Relaxed surfaces of MgPt5As (P4/mmm)

Miller indices refer to the conventional cell with roughly a = 4.0 Å, c = 7.1 Å. A slab's termination, or an adsorbate's site, needn't be the most stable one. Unless it was free, the lattice is the bulk crystal's, which may come from another functional.

A (001) slab (4 As, 4 Mg and 20 Pt atoms), relaxed in r2SCAN:
28
Lattice="5.5832 0 0 0 5.5832 0 0 0 28.5716" pbc="T T F"
As 2.792 0 7.423
Pt 1.343 1.448 8.746
Pt 4.24 1.448 8.746
Pt 1.343 4.135 8.746
Pt 4.24 4.135 8.746
Mg 0 0 10.704
Pt 2.792 0 10.708
Pt 0 2.792 10.742
Mg 2.792 2.792 10.704
Pt 1.405 1.387 12.713
Pt 4.178 1.387 12.713
Pt 1.405 4.197 12.713
Pt 4.178 4.197 12.713
As 2.792 0 14.319
As 0 2.792 14.253
Pt 1.387 1.405 15.858
Pt 4.197 1.405 15.858
Pt 1.387 4.178 15.858
Pt 4.197 4.178 15.858
Pt 2.792 0 17.83
Mg 0 0 17.867
Pt 0 2.792 17.864
Mg 2.792 2.792 17.867
Pt 1.448 1.343 19.825
Pt 4.135 1.343 19.825
Pt 1.448 4.24 19.825
Pt 4.135 4.24 19.825
As 0 2.792 21.148

A (001) slab with CO added as an adsorbate (4 As, 1 C, 4 Mg, 1 O and 20 Pt atoms), relaxed in r2SCAN with the first 23 atoms held:
30
Lattice="5.5832 0 0 0 5.5832 0 0 0 28.5716" pbc="T T F"
As 2.792 0 6.173
Pt 1.343 1.448 7.496
Pt 4.24 1.448 7.496
Pt 1.343 4.135 7.496
Pt 4.24 4.135 7.496
Mg 0 0 9.454
Pt 2.792 0 9.458
Pt 0 2.792 9.492
Mg 2.792 2.792 9.454
Pt 1.405 1.387 11.463
Pt 4.178 1.387 11.463
Pt 1.405 4.197 11.463
Pt 4.178 4.197 11.463
As 0 2.792 13.003
As 2.792 0 13.069
Pt 1.387 1.405 14.608
Pt 4.197 1.405 14.608
Pt 1.387 4.178 14.608
Pt 4.197 4.178 14.608
Mg 0 0 16.617
Pt 2.792 0 16.58
Pt 0 2.792 16.614
Mg 2.792 2.792 16.617
Pt 1.449 1.36 18.556
Pt 1.448 4.226 18.555
Pt 4.184 1.392 18.66
Pt 4.185 4.195 18.66
As 0.153 2.794 20.029
C 3.777 0.004 20.06
O 3.556 0.001 21.205

A (001) slab with CO added as an adsorbate (4 As, 1 C, 4 Mg, 1 O and 20 Pt atoms), relaxed in r2SCAN with the first 23 atoms held:
30
Lattice="5.5832 0 0 0 5.5832 0 0 0 28.5716" pbc="T T F"
As 2.792 0 6.173
Pt 1.343 1.448 7.496
Pt 4.24 1.448 7.496
Pt 1.343 4.135 7.496
Pt 4.24 4.135 7.496
Mg 0 0 9.454
Pt 2.792 0 9.458
Pt 0 2.792 9.492
Mg 2.792 2.792 9.454
Pt 1.405 1.387 11.463
Pt 4.178 1.387 11.463
Pt 1.405 4.197 11.463
Pt 4.178 4.197 11.463
As 0 2.792 13.003
As 2.792 0 13.069
Pt 1.387 1.405 14.608
Pt 4.197 1.405 14.608
Pt 1.387 4.178 14.608
Pt 4.197 4.178 14.608
Mg 0 0 16.617
Pt 2.792 0 16.58
Pt 0 2.792 16.614
Mg 2.792 2.792 16.617
Pt 1.431 1.36 18.609
Pt 4.151 1.36 18.611
Pt 1.432 4.225 18.611
Pt 4.152 4.222 18.611
C 2.806 5.578 19.724
As 0.002 2.791 19.976
O 2.796 5.582 20.914
